Relaxed structures: P63/mmc Tl(10-11) on Fm-3m ZrN(100)

4 cells of Tl(10-11) on 8 of ZrN(100), with [11-2-3] along [011]; the film is strained by −0.2% and −4.7% in the plane and +4.4% along its normal. The learned potential PET-MAD placed the film on the substrate, for up to three pairs of terminations. DFT then relaxed up to 6 Å on each side of the interface, with the rest of the substrate held and the rest of the film rigid, and the same atoms of each slab alone.

The interface (N48Tl40Zr48), relaxed in r2SCAN+rVV10:
136
Lattice="-6.4773 0 0 -3.2387 -12.9546 0 0 0 40.32" pbc="T T F"
N -6.473 -9.715 7.282
N -3.234 -9.715 7.282
N -6.473 -6.476 7.282
N -3.234 -6.476 7.282
N -6.473 -3.238 7.282
N -3.234 -3.238 7.282
N -6.473 0.001 7.282
N -3.234 0.001 7.282
Zr -8.095 -11.335 7.486
Zr -4.856 -11.335 7.486
Zr -8.095 -8.096 7.486
Zr -4.856 -8.096 7.486
Zr -4.856 -4.857 7.486
Zr -1.618 -4.857 7.486
Zr -4.856 -1.619 7.486
Zr -1.618 -1.619 7.486
N -8.095 -11.336 9.637
N -4.856 -11.336 9.637
N -8.095 -8.097 9.637
N -4.856 -8.097 9.637
N -4.856 -4.859 9.637
N -1.617 -4.859 9.637
N -4.856 -1.62 9.637
N -1.617 -1.62 9.637
Zr -6.478 -9.717 9.67
Zr -3.239 -9.717 9.67
Zr -6.478 -6.478 9.67
Zr -3.239 -6.478 9.67
Zr -6.478 -3.24 9.67
Zr -3.239 -3.24 9.67
Zr -3.239 -0.001 9.67
Zr -0.001 -0.001 9.67
Zr -8.097 -11.335 11.947
Zr -4.858 -11.335 11.947
N -6.477 -9.716 11.947
N -3.239 -9.716 11.947
Zr -8.097 -8.097 11.947
Zr -4.858 -8.097 11.947
N -6.477 -6.477 11.947
N -3.239 -6.477 11.947
Zr -4.858 -4.858 11.947
Zr -1.619 -4.858 11.947
N -6.477 -3.239 11.947
N -3.239 -3.239 11.947
Zr -4.858 -1.619 11.947
Zr -1.619 -1.619 11.947
N -3.239 0 11.947
N 0 0 11.947
N -8.097 -11.335 14.237
N -4.858 -11.335 14.237
Zr -6.477 -9.716 14.237
Zr -3.239 -9.716 14.237
N -8.097 -8.097 14.237
N -4.858 -8.097 14.237
Zr -6.477 -6.477 14.237
Zr -3.239 -6.477 14.237
N -4.858 -4.858 14.237
N -1.619 -4.858 14.237
Zr -6.477 -3.239 14.237
Zr -3.239 -3.239 14.237
N -4.858 -1.619 14.237
N -1.619 -1.619 14.237
Zr -3.239 0 14.237
Zr 0 0 14.237
Zr -8.097 -11.332 16.521
Zr -4.853 -11.333 16.52
Zr -8.101 -8.095 16.519
Zr -4.858 -8.096 16.521
Zr -4.858 -4.857 16.514
Zr -1.622 -4.855 16.514
Zr -4.856 -1.617 16.514
Zr -1.615 -1.617 16.514
N -9.714 -12.952 16.605
N -6.477 -9.715 16.603
N -3.239 -9.714 16.613
N -6.479 -6.475 16.597
N -3.239 -6.475 16.603
N -6.477 -3.237 16.596
N -3.238 -3.237 16.594
N -3.236 0.001 16.597
Zr -6.46 -12.945 18.817
N -8.094 -11.347 18.759
N -4.862 -11.336 18.774
Zr -6.478 -9.711 18.824
Zr -3.243 -9.708 18.845
N -8.087 -8.093 18.763
N -4.862 -8.081 18.771
Zr -6.491 -6.479 18.815
Zr -3.254 -6.459 18.831
N -1.614 -4.854 18.766
N -4.86 -4.849 18.765
Zr -6.475 -3.248 18.818
Zr -3.234 -3.224 18.816
N -4.862 -1.625 18.763
N -1.618 -1.622 18.77
Zr -6.464 -0.009 18.835
Tl -8.069 -10.471 21.689
Tl -4.934 -9.276 21.812
Tl -2.414 -7.145 21.826
Tl -4.055 -0.747 21.788
Tl -4.152 -12.574 21.904
Tl -5.781 -6.023 21.896
Tl -3.232 -3.916 21.892
Tl -6.617 -2.84 21.967
Tl -6.098 -11.57 24.349
Tl -7.025 -8.366 24.339
Tl -1.367 -5.145 24.425
Tl -2.068 -1.871 24.424
Tl -2.915 -10.841 24.687
Tl -3.861 -7.643 24.696
Tl -4.658 -4.388 24.711
Tl -5.341 -1.109 24.722
Tl -4.255 -12.923 27.145
Tl -5.065 -9.685 27.145
Tl -5.875 -6.446 27.145
Tl -6.684 -3.207 27.145
Tl -7.531 -12.058 27.481
Tl -8.341 -8.819 27.481
Tl -2.673 -5.58 27.481
Tl -3.482 -2.342 27.481
Tl -3.259 -10.937 29.939
Tl -4.069 -7.698 29.939
Tl -4.878 -4.46 29.939
Tl -5.688 -1.221 29.939
Tl -6.566 -10.069 30.204
Tl -7.376 -6.83 30.204
Tl -1.708 -3.592 30.204
Tl -2.518 -0.353 30.204
Tl -7.94 -12.182 32.738
Tl -2.272 -8.944 32.738
Tl -3.082 -5.705 32.738
Tl -3.892 -2.466 32.738
Tl -4.807 -11.34 32.976
Tl -5.617 -8.102 32.976
Tl -6.427 -4.863 32.976
Tl -0.759 -1.624 32.976

The strained slab of P63/mmc Tl(10-11) alone (Tl40), relaxed in r2SCAN+rVV10:
40
Lattice="-6.4773 0 0 -3.2387 -12.9546 0 0 0 25.6" pbc="T T F"
Tl -8.051 -10.512 7.199
Tl -2.368 -7.27 7.191
Tl -3.195 -4.03 7.19
Tl -4.011 -0.794 7.193
Tl -4.061 -12.809 7.536
Tl -4.86 -9.57 7.53
Tl -5.658 -6.333 7.542
Tl -6.486 -3.095 7.54
Tl -6.287 -11.735 9.924
Tl -7.085 -8.495 9.923
Tl -1.424 -5.256 9.921
Tl -2.242 -2.018 9.921
Tl -3.068 -10.865 10.276
Tl -3.867 -7.628 10.275
Tl -4.683 -4.389 10.277
Tl -5.501 -1.15 10.275
Tl -5.209 -9.791 12.633
Tl -6.019 -6.553 12.633
Tl -6.828 -3.314 12.633
Tl -1.161 -0.075 12.633
Tl -7.675 -12.164 12.969
Tl -8.485 -8.925 12.969
Tl -2.817 -5.687 12.969
Tl -3.627 -2.448 12.969
Tl -3.403 -11.043 15.427
Tl -4.213 -7.805 15.427
Tl -5.022 -4.566 15.427
Tl -5.832 -1.327 15.427
Tl -6.71 -10.175 15.691
Tl -7.52 -6.937 15.691
Tl -1.852 -3.698 15.691
Tl -2.662 -0.459 15.691
Tl -8.084 -12.289 18.225
Tl -2.417 -9.05 18.225
Tl -3.226 -5.811 18.225
Tl -4.036 -2.573 18.225
Tl -4.951 -11.447 18.464
Tl -5.761 -8.208 18.464
Tl -6.571 -4.97 18.464
Tl -0.903 -1.731 18.464
